Relaxed structures from a DFT study of the reaction O-H* + O-Zr(NMe2)3* → (O)2Zr(NMe2)2* + HNMe2 (later ligand exchange; following O-H* + Zr(NMe2)4 → O-Zr(NMe2)3* + HNMe2; the grafted Zr is bonded to two O of the surface) on hydroxylated monoclinic ZrO2(-111), with 4.5 bridging OH per nm²

They can include metastable forms and reference structures, such as a clean host or a free molecule. Learned potentials proposed many of the starting structures, and made any amorphous part.

A slab (C6H29N3O78Zr37), relaxed in r2SCAN+rVV10 with the first 45 atoms held:
153
Lattice="11.9703 0 0 -4.9808 11.1149 0 0 0 27.5" pbc="T T F"
H 0.136 2.003 6.001
H 6.455 5.707 6.001
H 0.808 9.414 6
H 7.439 2.711 6.131
H 1.79 6.416 6.131
H -3.862 10.115 6.135
O -0.314 2.757 6.399
O 6.005 6.461 6.4
O 0.357 10.167 6.4
O 7.946 3.331 6.665
O 2.297 7.037 6.664
O -3.355 10.739 6.665
O 10.665 0.424 7.316
O 5.014 4.129 7.315
O -0.636 7.834 7.316
O 4.149 0.677 7.63
O 8.146 0.699 7.563
Zr 9.684 2.355 7.648
O -1.501 4.382 7.631
O 2.496 4.404 7.561
Zr 4.033 6.059 7.648
O -3.155 8.109 7.562
O 4.819 8.087 7.63
Zr -1.617 9.764 7.647
Zr 3.741 2.632 8.046
Zr -1.91 6.337 8.046
Zr 4.411 10.042 8.046
Zr 6.226 0.108 8.101
Zr 0.575 3.813 8.1
Zr 6.894 7.518 8.101
O 1.751 2.014 8.175
O 8.07 5.719 8.178
O 2.42 9.424 8.178
Zr 0.501 0.4 8.405
Zr 6.821 4.106 8.405
Zr 1.17 7.811 8.405
O 5.89 2.14 8.743
O 0.24 5.845 8.743
O 6.559 9.55 8.743
O -0.659 2.231 9.026
O 5.661 5.936 9.027
O 0.01 9.641 9.027
O 8.57 3.07 9.241
O 2.919 6.775 9.241
O -2.731 10.48 9.241
O 3.786 2.989 9.993
O -1.85 6.722 9.997
O 4.462 10.418 9.977
O 6.67 0.198 10.307
O 1.036 3.89 10.339
O 7.359 7.593 10.316
O 0.25 0.315 10.542
O 6.565 4.023 10.544
O 0.913 7.726 10.546
Zr 5.556 2.029 10.839
Zr 6.236 9.434 10.84
Zr -0.107 5.752 10.886
O -1.401 4.169 11.027
O 4.921 7.878 11.037
O 4.244 0.461 11.073
Zr -0.28 2.332 11.163
Zr 6.046 6.043 11.161
Zr 2.972 7.255 11.246
Zr 0.398 9.746 11.169
Zr 8.621 3.56 11.253
Zr -2.683 10.938 11.286
O 9.732 1.741 11.384
O 4.077 5.425 11.387
O -1.548 9.138 11.437
Zr 8.426 0.173 11.561
Zr 2.771 3.861 11.592
Zr -2.84 7.556 11.612
O 1.783 1.832 11.924
O 8.115 5.587 11.893
O 2.461 9.288 11.857
O 7.29 1.994 12.103
O 1.655 5.707 12.127
O -4.001 9.389 12.088
O 4.557 2.91 12.437
O 5.227 10.385 12.397
O -1.084 6.601 12.491
O -0.243 2.771 13.197
O 6.066 6.428 13.177
O 0.456 10.2 13.206
O 8.964 3.627 13.379
O 3.328 7.368 13.385
O -2.377 10.998 13.544
O 8.091 0.046 13.665
O 2.417 3.743 13.686
O -3.143 7.479 13.732
Zr 1.492 1.75 14.048
Zr 7.818 5.478 14.014
Zr 2.204 9.176 13.994
Zr 7.795 2.089 14.312
O 6.595 3.883 14.348
Zr 2.105 5.785 14.311
O 0.928 7.592 14.334
Zr 4.593 3.277 14.369
O 6.33 8.827 14.444
Zr -3.668 9.414 14.372
Zr 5.22 10.656 14.35
O 0.256 0.142 14.508
Zr -1.047 6.965 14.553
O 5.851 1.501 14.85
O 9.822 1.52 14.777
Zr -1.361 3.527 14.777
O 4.167 5.203 14.775
Zr 4.952 7.248 14.76
Zr -0.567 11.053 14.806
O 0.191 5.181 14.852
O -2.338 5.408 15.03
O 3.321 1.768 15.07
O -1.474 9.07 15.098
O 3.958 9.198 15.153
O 6.751 6.407 15.738
O 1.194 10.01 15.723
O 0.382 2.612 15.775
O 8.669 3.119 16.045
O 3.07 6.845 16.019
H 7.25 7.152 16.121
H 0.878 3.307 16.221
H 1.748 10.621 16.218
H 8.201 3.872 16.423
H 2.665 7.636 16.39
O -3.769 8.968 16.401
H 1.81 0.524 16.958
N -1.043 7.041 16.967
H 0.693 8.243 17.044
Zr -2.043 8.971 17.227
N -1.144 10.989 17.163
H 0.989 6.527 17.328
H 9.307 5.779 17.45
H 2.926 1.78 17.467
H -1.085 4.982 17.482
C 0.281 7.343 17.517
C 2.694 0.715 17.573
C -1.614 5.922 17.709
H 5.437 1.139 17.782
H 0.733 10.52 18.039
C 4.956 0.19 18.059
H 2.426 0.516 18.619
H 0.242 7.49 18.608
H -1.539 6.09 18.791
H 7.59 8.382 18.909
H 4.607 0.288 19.094
N -2.35 8.812 19.283
C -3.685 8.465 19.748
H -0.434 9.182 20.069
H 8.283 7.505 20.286
C -1.44 8.914 20.4
H -4.083 9.224 20.438
H -1.367 7.967 20.959
H -1.766 9.682 21.12

A slab (C6H29N3O78Zr37), relaxed in r2SCAN+rVV10 with the first 45 atoms held:
153
Lattice="11.9703 0 0 -4.9808 11.1149 0 0 0 27.5" pbc="T T F"
H 0.136 2.003 6.001
H 6.455 5.707 6.001
H 0.808 9.414 6
H 7.439 2.71 6.131
H 1.79 6.416 6.131
H -3.862 10.115 6.135
O -0.314 2.757 6.399
O 6.005 6.461 6.4
O 0.357 10.167 6.4
O 7.946 3.331 6.665
O 2.297 7.037 6.664
O -3.355 10.739 6.665
O 10.665 0.424 7.316
O 5.014 4.129 7.315
O -0.636 7.834 7.316
O 4.15 0.677 7.63
O 8.146 0.699 7.563
Zr 9.684 2.355 7.648
O -1.501 4.382 7.631
O 2.496 4.404 7.561
Zr 4.033 6.059 7.648
O -3.154 8.109 7.562
O 4.819 8.087 7.63
Zr -1.617 9.764 7.648
Zr 3.741 2.632 8.046
Zr -1.91 6.337 8.046
Zr 4.411 10.042 8.046
Zr 6.226 0.108 8.101
Zr 0.575 3.813 8.1
Zr 6.894 7.518 8.101
O 1.75 2.014 8.175
O 8.07 5.719 8.178
O 2.42 9.424 8.178
Zr 0.501 0.4 8.405
Zr 6.821 4.106 8.405
Zr 1.17 7.811 8.405
O 5.89 2.14 8.743
O 0.24 5.845 8.743
O 6.559 9.55 8.743
O -0.659 2.231 9.026
O 5.661 5.936 9.027
O 0.01 9.641 9.027
O 8.57 3.07 9.241
O 2.919 6.775 9.241
O -2.731 10.48 9.24
O 3.792 3.009 9.977
O -1.864 6.694 9.993
O 4.47 10.427 9.997
O 6.69 0.183 10.317
O 1.02 3.902 10.306
O 7.355 7.595 10.339
O 0.243 0.316 10.546
O 6.57 4.02 10.542
O 0.914 7.728 10.544
Zr 5.567 2.024 10.84
Zr -0.094 5.734 10.839
Zr 6.212 9.456 10.886
O 4.251 0.468 11.037
O 4.919 7.874 11.027
O -1.406 4.166 11.074
Zr -0.272 2.336 11.168
Zr 6.04 6.036 11.163
Zr 0.395 9.748 11.16
Zr -2.679 10.96 11.245
Zr 8.618 3.528 11.286
Zr 2.97 7.265 11.253
O 9.753 1.728 11.437
O 4.082 5.446 11.384
O -1.573 9.13 11.387
Zr 8.46 0.146 11.612
Zr 2.776 3.878 11.56
Zr -2.879 7.566 11.592
O 1.791 1.878 11.856
O 8.103 5.536 11.924
O 2.465 9.293 11.893
O 7.299 1.979 12.089
O 1.639 5.699 12.103
O -3.995 9.412 12.127
O 4.557 2.974 12.397
O -1.094 6.614 12.437
O 5.236 10.306 12.491
O -0.214 2.79 13.206
O 6.076 6.476 13.197
O 0.417 10.134 13.176
O 3.313 7.331 13.378
O -2.322 11.074 13.383
O 8.924 3.588 13.545
O 8.158 0.07 13.732
O 2.44 3.751 13.665
O -3.233 7.447 13.685
Zr 1.534 1.766 13.994
Zr 7.812 5.455 14.049
Zr 2.168 9.183 14.013
O 0.259 0.183 14.333
Zr 2.144 5.794 14.311
O 0.945 7.588 14.348
Zr -3.546 9.49 14.31
O 5.66 1.417 14.446
Zr 7.633 2.004 14.373
Zr 4.55 3.246 14.35
Zr -1.057 6.982 14.368
O 6.576 3.847 14.509
Zr 5.274 10.669 14.553
Zr -1.235 3.644 14.806
O 4.172 5.225 14.776
Zr 4.959 7.232 14.777
O -1.483 8.909 14.772
Zr -0.699 10.953 14.76
O 0.201 5.206 14.85
O 6.511 8.887 14.853
O 3.982 9.112 15.029
O 9.828 1.66 15.099
O -2.33 5.474 15.07
O 3.288 1.788 15.152
O 0.524 2.599 15.723
O 1.1 10.111 15.737
O 6.702 6.317 15.775
O 3.017 6.825 16.044
O -2.58 10.55 16.017
H 1.599 10.855 16.123
H 1.078 3.209 16.219
H 7.199 7.01 16.223
H 1.996 0.226 16.389
O 7.532 1.561 16.405
H 2.549 7.578 16.422
H 8.13 4.24 16.952
N 5.278 10.742 16.965
H 0.035 0.815 17.051
Zr 9.26 1.559 17.226
N 10.154 3.58 17.162
H 7.304 10.209 17.327
H 3.647 9.491 17.442
H 9.251 5.486 17.481
H 5.221 8.685 17.485
C 6.603 11.031 17.518
C 9.012 4.421 17.573
C 4.696 9.629 17.706
H -0.217 4.837 17.796
H 0.058 3.101 18.038
C -0.7 3.886 18.063
H 11.544 0.059 18.609
H 8.739 4.213 18.617
H 4.766 9.8 18.789
H 6.942 1.021 18.937
H -1.051 3.975 19.098
N 8.986 1.405 19.289
C 7.651 1.08 19.767
H 10.914 1.748 20.055
H 7.634 0.113 20.295
C 9.908 1.496 20.397
H 7.278 1.84 20.47
H 9.973 0.55 20.956
H 9.6 2.27 21.118

A slab (C4H22N2O78Zr37), relaxed in r2SCAN+rVV10 with the first 45 atoms held:
143
Lattice="11.9703 0 0 -4.9808 11.1149 0 0 0 27.5" pbc="T T F"
H 0.136 2.003 6.001
H 6.455 5.707 6.001
H 0.808 9.414 6
H 7.439 2.71 6.131
H 1.79 6.416 6.131
H -3.862 10.115 6.135
O -0.314 2.757 6.399
O 6.005 6.461 6.4
O 0.357 10.167 6.4
O 7.946 3.331 6.665
O 2.297 7.037 6.664
O -3.355 10.739 6.665
O 10.665 0.424 7.316
O 5.014 4.129 7.315
O -0.636 7.834 7.316
O 4.15 0.677 7.63
O 8.146 0.699 7.563
Zr 9.684 2.355 7.648
O -1.501 4.382 7.631
O 2.496 4.404 7.561
Zr 4.033 6.059 7.648
O -3.154 8.109 7.562
O 4.819 8.087 7.63
Zr -1.617 9.764 7.648
Zr 3.741 2.632 8.046
Zr -1.91 6.337 8.046
Zr 4.411 10.042 8.046
Zr 6.226 0.108 8.101
Zr 0.575 3.813 8.1
Zr 6.894 7.518 8.101
O 1.75 2.014 8.175
O 8.07 5.719 8.178
O 2.42 9.424 8.178
Zr 0.501 0.4 8.405
Zr 6.821 4.106 8.405
Zr 1.17 7.811 8.405
O 5.89 2.14 8.743
O 0.24 5.845 8.743
O 6.559 9.55 8.743
O -0.659 2.231 9.026
O 5.661 5.936 9.027
O 0.01 9.641 9.027
O 8.57 3.07 9.241
O 2.919 6.775 9.241
O -2.731 10.48 9.24
O 3.797 3.016 9.975
O -1.869 6.675 9.996
O 4.468 10.431 9.999
O 6.688 0.179 10.315
O 1.016 3.898 10.314
O 7.354 7.606 10.336
O 0.242 0.317 10.542
O 6.562 4.022 10.542
O 0.911 7.724 10.543
Zr 5.567 2.021 10.84
Zr -0.095 5.736 10.845
Zr 6.207 9.463 10.887
O 4.255 0.457 11.03
O 4.917 7.88 11.026
O -1.396 4.158 11.128
Zr -0.281 2.335 11.174
Zr 6.045 6.046 11.165
Zr 0.4 9.745 11.164
Zr -2.669 10.928 11.219
Zr 8.6 3.536 11.289
Zr 2.969 7.269 11.254
O 9.754 1.739 11.446
O 4.09 5.444 11.391
O -1.57 9.116 11.37
Zr 8.45 0.153 11.623
Zr 2.789 3.89 11.556
Zr -2.886 7.561 11.598
O 1.82 1.853 11.814
O 8.088 5.554 11.912
O 2.463 9.287 11.883
O 7.298 1.982 12.066
O 1.648 5.702 12.097
O -3.997 9.422 12.133
O 4.536 2.931 12.412
O -1.102 6.613 12.44
O 5.249 10.336 12.495
O 6.068 6.507 13.197
O 0.414 10.131 13.184
O -0.129 2.726 13.267
O 3.305 7.343 13.379
O -2.303 11.053 13.365
O 8.879 3.635 13.519
O 8.085 0.042 13.718
O 2.432 3.729 13.657
O -3.239 7.453 13.679
Zr 1.623 1.709 13.877
Zr 2.174 9.175 14.013
Zr 7.779 5.474 14.059
Zr 2.133 5.793 14.316
Zr -3.541 9.485 14.334
Zr 7.64 2.015 14.404
Zr 4.542 3.247 14.367
O 6.537 3.854 14.412
Zr -1.068 6.968 14.378
O 0.937 7.576 14.37
O 0.317 0.242 14.468
Zr 5.273 10.693 14.55
O 5.649 1.413 14.567
Zr -1.305 3.688 14.708
O 0.191 5.165 14.735
O -1.476 8.896 14.747
O 4.158 5.223 14.751
Zr 4.953 7.25 14.785
O 6.522 8.901 14.841
Zr -0.685 10.932 14.784
O 9.787 1.611 14.861
O 3.988 9.132 15.041
O -2.381 5.501 15.114
O 3.23 1.771 15.16
O 6.659 6.299 15.774
O 1.093 10.066 15.759
O 3.038 6.835 16.034
O -2.522 10.501 16.038
H 1.59 10.778 16.19
H 2.053 0.17 16.421
O 7.71 1.906 16.417
H 7.174 6.855 16.366
H 2.576 7.579 16.437
O -1.15 3.223 16.613
N 5.319 10.872 16.961
H 0.193 0.746 17.11
Zr 9.527 1.813 17.137
H 3.551 9.8 17.405
H 7.267 10.112 17.372
C 6.656 11.007 17.55
H 5.034 8.862 17.593
C 4.591 9.862 17.728
H 11.581 0.05 18.636
H 4.615 10.092 18.801
H 7.42 1.094 19.244
N 9.348 1.925 19.194
H -0.743 2.809 19.498
C 8.184 1.475 19.928
C 10.369 2.452 20.075
H 7.731 2.293 20.507
H 8.431 0.672 20.639
H 9.994 3.299 20.667
H 10.729 1.694 20.788

A slab (C4H22N2O78Zr37), relaxed in r2SCAN+rVV10 with the first 45 atoms held:
143
Lattice="11.9703 0 0 -4.9808 11.1149 0 0 0 27.5" pbc="T T F"
H 0.136 2.003 6.001
H 6.455 5.707 6.001
H 0.808 9.414 6
H 7.439 2.71 6.131
H 1.79 6.416 6.131
H -3.862 10.115 6.135
O -0.314 2.757 6.399
O 6.005 6.461 6.4
O 0.357 10.167 6.4
O 7.946 3.331 6.665
O 2.297 7.037 6.664
O -3.355 10.739 6.665
O 10.665 0.424 7.316
O 5.014 4.129 7.315
O -0.636 7.834 7.316
O 4.15 0.677 7.63
O 8.146 0.699 7.563
Zr 9.684 2.355 7.648
O -1.501 4.382 7.631
O 2.496 4.404 7.561
Zr 4.033 6.059 7.648
O -3.154 8.109 7.562
O 4.819 8.087 7.63
Zr -1.617 9.764 7.648
Zr 3.741 2.632 8.046
Zr -1.91 6.337 8.046
Zr 4.411 10.042 8.046
Zr 6.226 0.108 8.101
Zr 0.575 3.813 8.1
Zr 6.894 7.518 8.101
O 1.75 2.014 8.175
O 8.07 5.719 8.178
O 2.42 9.424 8.178
Zr 0.501 0.4 8.405
Zr 6.821 4.106 8.405
Zr 1.17 7.811 8.405
O 5.89 2.14 8.743
O 0.24 5.845 8.743
O 6.559 9.55 8.743
O -0.659 2.231 9.026
O 5.661 5.936 9.027
O 0.01 9.641 9.027
O 8.57 3.07 9.241
O 2.919 6.775 9.241
O -2.731 10.48 9.24
O 3.797 3.018 9.974
O -1.869 6.676 9.995
O 4.468 10.432 10
O 6.688 0.178 10.315
O 1.016 3.897 10.314
O 7.354 7.606 10.335
O 0.241 0.317 10.542
O 6.562 4.023 10.542
O 0.912 7.725 10.543
Zr 5.567 2.02 10.84
Zr -0.095 5.735 10.844
Zr 6.207 9.463 10.886
O 4.254 0.457 11.026
O 4.916 7.881 11.024
O -1.395 4.157 11.13
Zr -0.281 2.335 11.175
Zr 6.045 6.046 11.164
Zr 0.4 9.746 11.164
Zr -2.668 10.929 11.219
Zr 8.599 3.534 11.29
Zr 2.97 7.269 11.254
O 9.755 1.738 11.448
O 4.092 5.443 11.395
O -1.569 9.117 11.372
Zr 8.448 0.156 11.626
Zr 2.789 3.889 11.555
Zr -2.886 7.562 11.596
O 1.82 1.854 11.813
O 8.091 5.553 11.912
O 2.464 9.289 11.884
O 7.298 1.982 12.061
O 1.648 5.702 12.094
O -3.997 9.422 12.133
O 4.531 2.92 12.413
O -1.103 6.613 12.437
O 5.25 10.335 12.497
O 6.071 6.516 13.194
O 0.418 10.143 13.184
O -0.13 2.721 13.269
O 3.307 7.342 13.377
O -2.3 11.054 13.364
O 8.885 3.629 13.523
O 8.087 0.05 13.724
O 2.433 3.731 13.657
O -3.237 7.455 13.677
Zr 1.623 1.709 13.877
Zr 2.177 9.177 14.011
Zr 7.782 5.475 14.057
Zr 2.132 5.796 14.313
Zr -3.535 9.486 14.333
Zr 7.645 2.026 14.418
Zr 4.543 3.249 14.366
O 6.532 3.863 14.379
Zr -1.068 6.972 14.373
O 0.938 7.579 14.357
O 0.323 0.238 14.471
Zr 5.28 10.686 14.546
O 5.657 1.419 14.596
Zr -1.301 3.695 14.714
O 0.191 5.171 14.731
O -1.474 8.9 14.744
O 4.16 5.226 14.753
Zr 4.955 7.247 14.782
Zr -0.683 10.937 14.785
O 9.801 1.589 14.89
O 6.528 8.899 14.851
O 3.991 9.129 15.035
O -2.381 5.507 15.112
O 3.231 1.771 15.157
O 6.661 6.296 15.773
O 1.088 10.051 15.76
O 3.03 6.836 16.03
O -2.516 10.504 16.038
H 1.578 10.744 16.223
H 7.178 6.876 16.342
H 2.059 0.172 16.422
O 7.738 2.04 16.416
H 2.565 7.577 16.435
O -1.15 3.247 16.608
N 5.311 10.854 16.99
H 0.194 0.712 17.15
Zr 9.554 1.802 17.133
H 7.266 10.067 17.303
H 3.543 9.768 17.393
H 5.023 8.819 17.531
C 6.664 10.949 17.552
C 4.584 9.812 17.714
H 8.645 3.711 18.412
H 6.646 11.045 18.645
H 4.609 9.984 18.796
N 9.427 1.893 19.196
C 8.85 3.216 19.378
H 7.885 3.18 19.904
H 9.524 3.89 19.925
H 10.152 0.284 20.321
C 9.703 1.268 20.461
H 8.789 1.133 21.059
H 10.398 1.867 21.069

A slab (C4H22N2O78Zr37), relaxed in r2SCAN+rVV10 with the first 45 atoms held:
143
Lattice="11.9703 0 0 -4.9808 11.1149 0 0 0 27.5" pbc="T T F"
H 0.136 2.003 6.001
H 6.455 5.707 6.001
H 0.808 9.414 6
H 7.439 2.71 6.131
H 1.79 6.416 6.131
H -3.862 10.115 6.135
O -0.314 2.757 6.399
O 6.005 6.461 6.4
O 0.357 10.167 6.4
O 7.946 3.331 6.665
O 2.297 7.037 6.664
O -3.355 10.739 6.665
O 10.665 0.424 7.316
O 5.014 4.129 7.315
O -0.636 7.834 7.316
O 4.15 0.677 7.63
O 8.146 0.699 7.563
Zr 9.684 2.355 7.648
O -1.501 4.382 7.631
O 2.496 4.404 7.561
Zr 4.033 6.059 7.648
O -3.154 8.109 7.562
O 4.819 8.087 7.63
Zr -1.617 9.764 7.648
Zr 3.741 2.632 8.046
Zr -1.91 6.337 8.046
Zr 4.411 10.042 8.046
Zr 6.226 0.108 8.101
Zr 0.575 3.813 8.1
Zr 6.894 7.518 8.101
O 1.75 2.014 8.175
O 8.07 5.719 8.178
O 2.42 9.424 8.178
Zr 0.501 0.4 8.405
Zr 6.821 4.106 8.405
Zr 1.17 7.811 8.405
O 5.89 2.14 8.743
O 0.24 5.845 8.743
O 6.559 9.55 8.743
O -0.659 2.231 9.026
O 5.661 5.936 9.027
O 0.01 9.641 9.027
O 8.57 3.07 9.241
O 2.919 6.775 9.241
O -2.731 10.48 9.24
O 3.814 3.024 9.971
O -1.86 6.696 9.993
O 4.459 10.438 9.999
O 6.687 0.178 10.312
O 1.022 3.917 10.304
O 7.354 7.594 10.33
O 6.568 4.01 10.541
O 0.914 7.728 10.54
O 0.241 0.318 10.553
Zr -0.11 5.739 10.83
Zr 5.578 2.013 10.851
Zr 6.204 9.468 10.888
O 4.247 0.477 11.023
O 4.922 7.871 11.005
O -1.41 4.165 11.064
Zr 6.051 6.02 11.116
Zr -0.27 2.339 11.177
Zr 0.399 9.749 11.157
Zr 8.622 3.506 11.29
Zr 2.978 7.323 11.273
Zr -2.676 10.965 11.253
O 4.084 5.467 11.415
O -1.575 9.13 11.387
O 9.765 1.715 11.475
Zr 2.799 3.875 11.521
Zr 8.447 0.107 11.649
Zr -2.881 7.573 11.587
O 1.812 1.892 11.835
O 8.114 5.538 11.892
O 2.417 9.31 11.926
O 7.307 1.952 12.086
O 1.645 5.719 12.09
O -4.002 9.407 12.113
O 4.565 2.988 12.408
O -1.084 6.624 12.453
O 5.174 10.245 12.491
O -0.161 2.847 13.189
O 6.086 6.438 13.158
O 0.355 10.185 13.172
O 3.353 7.364 13.42
O -2.349 11.079 13.387
O 8.906 3.623 13.541
O 2.498 3.784 13.634
O -3.258 7.444 13.674
O 8.173 0.041 13.83
Zr 1.56 1.776 13.983
Zr 7.866 5.449 14.024
O 0.231 0.209 14.235
Zr 2.085 5.789 14.157
Zr 1.972 9.333 14.206
Zr -3.562 9.508 14.293
O 5.626 1.505 14.445
Zr 7.612 2.051 14.418
Zr 4.539 3.291 14.371
Zr -1.068 6.999 14.391
O 0.957 7.558 14.415
O 6.52 3.924 14.452
Zr 5.303 10.767 14.569
Zr 5.068 7.22 14.661
Zr -1.213 3.646 14.821
O 0.225 5.21 14.846
O -1.541 8.915 14.776
O 6.419 8.902 14.764
Zr -0.685 10.969 14.838
O 9.868 1.729 14.996
O 3.936 5.429 15.093
O -2.31 5.483 15.09
O 3.279 1.844 15.166
O 3.775 8.828 15.419
O 0.535 2.551 15.694
O 6.732 6.309 15.734
O 0.944 10.134 15.667
O -2.719 10.565 16.003
H 4.046 9.388 16.195
H 1.092 3.076 16.274
H 7.221 6.915 16.3
H 1.795 0.191 16.406
O 7.618 1.92 16.397
O 4.934 10.764 16.566
H 8.332 4.337 17.04
Zr 9.349 1.47 17.161
N 10.302 3.523 17.157
H -2.416 5.462 17.642
C 9.231 4.414 17.651
H 0.083 4.594 17.76
C -0.513 3.713 18.046
H 0.142 2.84 18.054
H 7.659 0.144 18.364
H 8.958 4.148 18.681
H -0.847 3.877 19.075
N 9.238 1.291 19.218
C 8.112 0.379 19.344
H 3.426 10.53 19.785
H 7.297 0.804 19.947
H 10.717 2.196 20.387
C 9.828 1.575 20.498
H 10.13 0.654 21.019
H 9.13 2.104 21.166

A slab (C4H22N2O78Zr37), relaxed in r2SCAN+rVV10 with the first 45 atoms held:
143
Lattice="11.9703 0 0 -4.9808 11.1149 0 0 0 27.5" pbc="T T F"
H 0.136 2.003 6.001
H 6.455 5.707 6.001
H 0.808 9.414 6
H 7.439 2.71 6.131
H 1.79 6.416 6.131
H -3.862 10.115 6.135
O -0.314 2.757 6.399
O 6.005 6.461 6.4
O 0.357 10.167 6.4
O 7.946 3.331 6.665
O 2.297 7.037 6.664
O -3.355 10.739 6.665
O 10.665 0.424 7.316
O 5.014 4.129 7.315
O -0.636 7.834 7.316
O 4.15 0.677 7.63
O 8.146 0.699 7.563
Zr 9.684 2.355 7.648
O -1.501 4.382 7.631
O 2.496 4.404 7.561
Zr 4.033 6.059 7.648
O -3.154 8.109 7.562
O 4.819 8.087 7.63
Zr -1.617 9.764 7.648
Zr 3.741 2.632 8.046
Zr -1.91 6.337 8.046
Zr 4.411 10.042 8.046
Zr 6.226 0.108 8.101
Zr 0.575 3.813 8.1
Zr 6.894 7.518 8.101
O 1.75 2.014 8.175
O 8.07 5.719 8.178
O 2.42 9.424 8.178
Zr 0.501 0.4 8.405
Zr 6.821 4.106 8.405
Zr 1.17 7.811 8.405
O 5.89 2.14 8.743
O 0.24 5.845 8.743
O 6.559 9.55 8.743
O -0.659 2.231 9.026
O 5.661 5.936 9.027
O 0.01 9.641 9.027
O 8.57 3.07 9.241
O 2.919 6.775 9.241
O -2.731 10.48 9.24
O 3.805 2.993 9.99
O -1.861 6.725 9.986
O 4.465 10.414 9.995
O 6.693 0.197 10.33
O 1.032 3.899 10.305
O 7.348 7.608 10.335
O 0.242 0.314 10.545
O 6.573 4.009 10.549
O 0.908 7.726 10.546
Zr 5.563 2.019 10.837
Zr -0.091 5.741 10.838
Zr 6.212 9.455 10.896
O 4.243 0.469 11.033
O -1.406 4.176 11.009
O 4.913 7.868 11.046
Zr -0.268 2.332 11.153
Zr 6.039 6.039 11.167
Zr 0.39 9.757 11.166
Zr 8.638 3.57 11.257
Zr 2.965 7.245 11.26
Zr -2.689 10.964 11.264
O 9.734 1.743 11.428
O 4.085 5.42 11.386
O -1.565 9.141 11.418
Zr 8.496 0.115 11.617
Zr 2.778 3.856 11.576
Zr -2.889 7.578 11.591
O 1.796 1.874 11.858
O 8.094 5.58 11.893
O 2.445 9.275 11.897
O 7.314 1.975 12.135
O 1.639 5.682 12.094
O -4.007 9.42 12.137
O -1.135 6.585 12.434
O 4.598 2.914 12.451
O 5.24 10.331 12.482
O -0.226 2.798 13.146
O 6.062 6.435 13.206
O 0.426 10.246 13.188
O 8.955 3.694 13.445
O 3.309 7.298 13.382
O -2.417 11.069 13.428
O 2.456 3.746 13.665
O -3.239 7.46 13.7
O 8.131 0.018 13.752
Zr 1.512 1.819 14.035
Zr 7.822 5.49 14.05
Zr 2.145 9.153 14.015
Zr 7.737 2.043 14.191
Zr 2.121 5.766 14.316
O 0.912 7.58 14.259
Zr 4.619 3.235 14.402
Zr -1.09 6.986 14.363
Zr -3.571 9.511 14.359
O 6.648 3.837 14.499
Zr 5.167 10.588 14.65
O 0.211 0.239 14.652
O 6.447 8.846 14.734
O -1.481 8.934 14.717
O 5.855 1.448 14.833
Zr -1.243 3.681 14.758
O 0.162 5.245 14.764
O 4.192 5.182 14.799
Zr 4.943 7.195 14.789
Zr -0.699 10.944 14.794
O 9.684 1.737 14.996
O 3.349 1.748 15.098
O 3.898 9.034 15.103
O -2.363 5.487 15.156
O 0.494 2.67 15.602
O 6.688 6.302 15.782
O 1.018 9.954 15.765
O 2.957 6.756 16.042
O -2.559 10.478 16.076
H 7.186 6.923 16.324
H 1.552 10.553 16.298
H 2.516 7.52 16.43
H 1.971 0.052 16.595
O 5.366 10.871 16.657
Zr -0.563 1.355 16.755
H 8.405 2.514 17.031
N 10.363 3.303 17.092
H 8.477 4.282 17.246
C 8.961 3.329 17.505
H 0.173 4.345 17.533
H -1.302 5.312 17.703
H 1.994 2.723 17.854
C -0.868 4.314 17.856
N 0.875 0.975 18.19
H 2.937 1.355 18.463
C 1.967 1.87 18.534
H 8.86 3.193 18.59
H 7.051 10.235 18.747
H -0.894 4.104 18.934
H -3.155 10.344 18.913
C -4.097 10.898 19.025
H 1.873 2.245 19.563
H 0.776 0.041 20.087
